Relaxed structures from a DFT study of CH3CC adsorbed on Rh(111)

They can include metastable forms and reference structures, such as a clean host or a free molecule. Learned potentials proposed many of the starting structures, and made any amorphous part.

A slab (C3H3Rh64), relaxed in rev-vdW-DF2 with the first 32 atoms held:
70
Lattice="10.7803 0 0 -5.3901 9.336 0 0 0 25" pbc="T T F"
Rh 0 1.556 6
Rh 2.695 1.556 6
Rh 5.39 1.556 6
Rh 8.085 1.556 6
Rh -1.347 3.89 6
Rh 1.347 3.89 6
Rh 4.043 3.89 6
Rh 6.738 3.89 6
Rh -2.695 6.224 6
Rh 0 6.224 6
Rh 2.695 6.224 6
Rh 5.39 6.224 6
Rh -4.043 8.558 6
Rh -1.348 8.558 6
Rh 1.348 8.558 6
Rh 4.043 8.558 6
Rh 1.347 0.778 8.2
Rh 4.043 0.778 8.2
Rh 6.738 0.778 8.2
Rh 9.433 0.778 8.2
Rh 0 3.112 8.2
Rh 2.695 3.112 8.2
Rh 5.39 3.112 8.2
Rh 8.085 3.112 8.2
Rh -1.347 5.446 8.2
Rh 1.347 5.446 8.2
Rh 4.043 5.446 8.2
Rh 6.738 5.446 8.2
Rh -2.695 7.78 8.2
Rh 0 7.78 8.2
Rh 2.695 7.78 8.2
Rh 5.39 7.78 8.2
Rh -0.005 4.673 10.345
Rh -0.004 0.014 10.377
Rh 8.075 0 10.366
Rh -1.344 2.334 10.371
Rh 1.338 2.333 10.366
Rh 4.038 2.335 10.362
Rh 6.734 2.334 10.362
Rh -2.694 4.668 10.37
Rh 2.688 4.669 10.371
Rh 5.386 4.675 10.364
Rh -4.04 7.006 10.36
Rh -1.343 6.992 10.38
Rh 1.335 6.989 10.385
Rh 4.032 7.008 10.361
Rh -2.696 9.334 10.37
Rh -0.004 9.331 10.364
Rh 2.729 1.523 12.537
Rh 5.384 1.548 12.529
Rh 8.042 1.53 12.537
Rh 4.063 3.893 12.535
Rh 6.706 3.894 12.535
Rh 2.727 6.245 12.528
Rh 5.382 6.239 12.527
Rh -2.748 6.25 12.527
Rh -1.348 8.546 12.541
Rh 1.336 8.547 12.536
Rh -4.054 8.58 12.534
Rh 4.04 8.577 12.529
Rh -0.005 1.579 12.619
Rh 1.453 3.841 12.57
Rh -1.461 3.853 12.57
Rh -0.009 6.243 12.665
C -0.002 4.622 13.738
C -0.006 3.284 14.13
H -0.002 1.573 15.464
C -0.008 2.671 15.497
H -0.906 3 16.045
H 0.882 3.01 16.05

A slab (C3H3Rh64), relaxed in rev-vdW-DF2 with the first 32 atoms held:
70
Lattice="10.7803 0 0 -5.3901 9.336 0 0 0 25" pbc="T T F"
Rh 0 1.556 6
Rh 2.695 1.556 6
Rh 5.39 1.556 6
Rh 8.085 1.556 6
Rh -1.347 3.89 6
Rh 1.347 3.89 6
Rh 4.043 3.89 6
Rh 6.738 3.89 6
Rh -2.695 6.224 6
Rh 0 6.224 6
Rh 2.695 6.224 6
Rh 5.39 6.224 6
Rh -4.043 8.558 6
Rh -1.348 8.558 6
Rh 1.348 8.558 6
Rh 4.043 8.558 6
Rh 1.347 0.778 8.2
Rh 4.043 0.778 8.2
Rh 6.738 0.778 8.2
Rh 9.433 0.778 8.2
Rh 0 3.112 8.2
Rh 2.695 3.112 8.2
Rh 5.39 3.112 8.2
Rh 8.085 3.112 8.2
Rh -1.347 5.446 8.2
Rh 1.347 5.446 8.2
Rh 4.043 5.446 8.2
Rh 6.738 5.446 8.2
Rh -2.695 7.78 8.2
Rh 0 7.78 8.2
Rh 2.695 7.78 8.2
Rh 5.39 7.78 8.2
Rh -1.354 7.004 10.344
Rh 1.34 2.334 10.364
Rh 4.041 2.337 10.362
Rh 6.732 2.342 10.366
Rh 9.423 2.341 10.361
Rh -2.691 4.685 10.385
Rh -0.004 4.674 10.372
Rh 2.692 4.671 10.361
Rh 5.392 4.674 10.364
Rh -4.031 7.002 10.38
Rh 1.344 7.011 10.366
Rh 4.044 7.004 10.37
Rh -2.695 9.335 10.37
Rh 0.001 9.333 10.372
Rh 2.681 9.333 10.377
Rh 5.388 9.331 10.36
Rh 8.068 1.549 12.529
Rh -0.017 1.555 12.527
Rh 2.676 1.581 12.535
Rh 5.391 1.606 12.538
Rh -1.35 3.852 12.528
Rh 1.355 3.871 12.535
Rh 4.046 3.899 12.529
Rh 6.741 3.905 12.536
Rh 2.74 6.211 12.537
Rh 5.4 6.23 12.541
Rh -4.092 8.59 12.527
Rh 4.018 8.557 12.534
Rh 0.094 6.157 12.569
Rh 1.327 8.551 12.619
Rh -1.371 8.674 12.571
Rh -2.719 6.221 12.663
C -1.313 7.024 13.738
C -0.156 7.692 14.134
C 0.375 7.996 15.502
H 1.337 8.524 15.472
H -0.35 8.622 16.046
H 0.509 7.056 16.06

A slab (C3H3Rh64), relaxed in rev-vdW-DF2 with the first 32 atoms held:
70
Lattice="10.7803 0 0 -5.3901 9.336 0 0 0 25" pbc="T T F"
Rh 0 1.556 6
Rh 2.695 1.556 6
Rh 5.39 1.556 6
Rh 8.085 1.556 6
Rh -1.347 3.89 6
Rh 1.347 3.89 6
Rh 4.043 3.89 6
Rh 6.738 3.89 6
Rh -2.695 6.224 6
Rh 0 6.224 6
Rh 2.695 6.224 6
Rh 5.39 6.224 6
Rh -4.043 8.558 6
Rh -1.348 8.558 6
Rh 1.348 8.558 6
Rh 4.043 8.558 6
Rh 1.347 0.778 8.2
Rh 4.043 0.778 8.2
Rh 6.738 0.778 8.2
Rh 9.433 0.778 8.2
Rh 0 3.112 8.2
Rh 2.695 3.112 8.2
Rh 5.39 3.112 8.2
Rh 8.085 3.112 8.2
Rh -1.347 5.446 8.2
Rh 1.347 5.446 8.2
Rh 4.043 5.446 8.2
Rh 6.738 5.446 8.2
Rh -2.695 7.78 8.2
Rh 0 7.78 8.2
Rh 2.695 7.78 8.2
Rh 5.39 7.78 8.2
Rh 2.694 0.004 10.359
Rh 5.38 0.008 10.367
Rh 8.071 0.001 10.367
Rh 10.776 -0.001 10.362
Rh 1.348 2.329 10.381
Rh 4.039 2.329 10.37
Rh 6.725 2.331 10.373
Rh 9.426 2.336 10.363
Rh -0.009 4.668 10.369
Rh 2.69 4.663 10.366
Rh 5.378 4.663 10.367
Rh 8.077 4.668 10.362
Rh -1.355 7.013 10.382
Rh 1.334 7.007 10.367
Rh 4.033 7.003 10.362
Rh 6.732 7.006 10.365
Rh -0.039 1.561 12.532
Rh 8.079 1.559 12.53
Rh -1.36 3.893 12.53
Rh 1.335 3.884 12.534
Rh 4.02 3.927 12.538
Rh 6.73 3.893 12.526
Rh -2.713 6.205 12.529
Rh -0.02 6.231 12.535
Rh 2.675 6.22 12.528
Rh 5.376 6.218 12.527
Rh -4.104 8.536 12.541
Rh 1.367 8.532 12.54
Rh 4.027 8.556 12.526
Rh 2.614 1.55 12.644
Rh 5.46 1.597 12.618
Rh -1.395 8.513 12.641
C 4.211 0.897 13.871
C 3.108 0.246 14.288
H -3.888 8.622 15.355
C -2.963 9.184 15.545
H 2.175 0.748 16.128
H -2.29 8.552 16.145

A slab (C3H3Rh64), relaxed in rev-vdW-DF2 with the first 32 atoms held:
70
Lattice="10.7803 0 0 -5.3901 9.336 0 0 0 25" pbc="T T F"
Rh 0 1.556 6
Rh 2.695 1.556 6
Rh 5.39 1.556 6
Rh 8.085 1.556 6
Rh -1.347 3.89 6
Rh 1.347 3.89 6
Rh 4.043 3.89 6
Rh 6.738 3.89 6
Rh -2.695 6.224 6
Rh 0 6.224 6
Rh 2.695 6.224 6
Rh 5.39 6.224 6
Rh -4.043 8.558 6
Rh -1.348 8.558 6
Rh 1.348 8.558 6
Rh 4.043 8.558 6
Rh 1.347 0.778 8.2
Rh 4.043 0.778 8.2
Rh 6.738 0.778 8.2
Rh 9.433 0.778 8.2
Rh 0 3.112 8.2
Rh 2.695 3.112 8.2
Rh 5.39 3.112 8.2
Rh 8.085 3.112 8.2
Rh -1.347 5.446 8.2
Rh 1.347 5.446 8.2
Rh 4.043 5.446 8.2
Rh 6.738 5.446 8.2
Rh -2.695 7.78 8.2
Rh 0 7.78 8.2
Rh 2.695 7.78 8.2
Rh 5.39 7.78 8.2
Rh 2.686 0 10.369
Rh 10.772 0 10.361
Rh 1.34 2.346 10.383
Rh 4.029 2.34 10.367
Rh 6.728 2.334 10.362
Rh 9.427 2.338 10.365
Rh -0.001 4.672 10.359
Rh 2.685 4.676 10.367
Rh 5.376 4.669 10.367
Rh 8.081 4.667 10.361
Rh -1.347 6.997 10.381
Rh 1.344 6.997 10.37
Rh 4.03 6.999 10.373
Rh 6.731 7.004 10.363
Rh -0.005 9.331 10.366
Rh 2.683 9.331 10.367
Rh -0.019 1.536 12.528
Rh 2.675 1.563 12.535
Rh 5.37 1.552 12.528
Rh 8.07 1.55 12.527
Rh -1.411 3.867 12.54
Rh 4.061 3.864 12.54
Rh 6.721 3.888 12.525
Rh -2.734 6.228 12.532
Rh 5.384 6.228 12.53
Rh -4.055 8.561 12.53
Rh -1.36 8.552 12.534
Rh 1.325 8.595 12.537
Rh 4.035 8.561 12.526
Rh 1.299 3.845 12.642
Rh -0.081 6.218 12.645
Rh 2.765 6.265 12.617
C 1.518 5.566 13.872
C 0.413 4.918 14.288
H -1.209 3.973 15.337
C -0.274 4.515 15.54
H 0.386 3.859 16.13
H -0.514 5.409 16.137

A slab (C3H3Rh64), relaxed in rev-vdW-DF2 with the first 32 atoms held:
70
Lattice="10.7803 0 0 -5.3901 9.336 0 0 0 25" pbc="T T F"
Rh 0 1.556 6
Rh 2.695 1.556 6
Rh 5.39 1.556 6
Rh 8.085 1.556 6
Rh -1.347 3.89 6
Rh 1.347 3.89 6
Rh 4.043 3.89 6
Rh 6.738 3.89 6
Rh -2.695 6.224 6
Rh 0 6.224 6
Rh 2.695 6.224 6
Rh 5.39 6.224 6
Rh -4.043 8.558 6
Rh -1.348 8.558 6
Rh 1.348 8.558 6
Rh 4.043 8.558 6
Rh 1.347 0.778 8.2
Rh 4.043 0.778 8.2
Rh 6.738 0.778 8.2
Rh 9.433 0.778 8.2
Rh 0 3.112 8.2
Rh 2.695 3.112 8.2
Rh 5.39 3.112 8.2
Rh 8.085 3.112 8.2
Rh -1.347 5.446 8.2
Rh 1.347 5.446 8.2
Rh 4.043 5.446 8.2
Rh 6.738 5.446 8.2
Rh -2.695 7.78 8.2
Rh 0 7.78 8.2
Rh 2.695 7.78 8.2
Rh 5.39 7.78 8.2
Rh 1.343 7.006 10.345
Rh 2.698 0.004 10.36
Rh 10.769 0.006 10.361
Rh 1.343 2.348 10.377
Rh 4.041 2.332 10.37
Rh 6.734 2.329 10.364
Rh 9.423 2.334 10.366
Rh 0.003 4.668 10.372
Rh 2.686 4.667 10.366
Rh 5.386 4.669 10.361
Rh 8.082 4.668 10.362
Rh -4.046 7.009 10.364
Rh -1.347 7.003 10.37
Rh 4.036 7.003 10.371
Rh 0.005 9.326 10.38
Rh 2.683 9.324 10.385
Rh 5.39 1.544 12.541
Rh 8.073 1.545 12.536
Rh -0.003 1.575 12.529
Rh 2.683 1.578 12.534
Rh -1.391 3.864 12.537
Rh 4.077 3.857 12.537
Rh 6.732 3.882 12.529
Rh -2.727 6.228 12.535
Rh 5.411 6.227 12.535
Rh -4.051 8.573 12.527
Rh -1.4 8.585 12.527
Rh 4.074 8.579 12.528
Rh 1.343 3.914 12.621
Rh -0.113 6.187 12.57
Rh 2.801 6.176 12.569
Rh 1.338 8.578 12.664
C 1.344 6.957 13.736
C 1.345 5.62 14.131
H 1.382 3.915 15.475
C 1.346 5.012 15.501
H 0.433 5.318 16.037
H 2.219 5.379 16.064
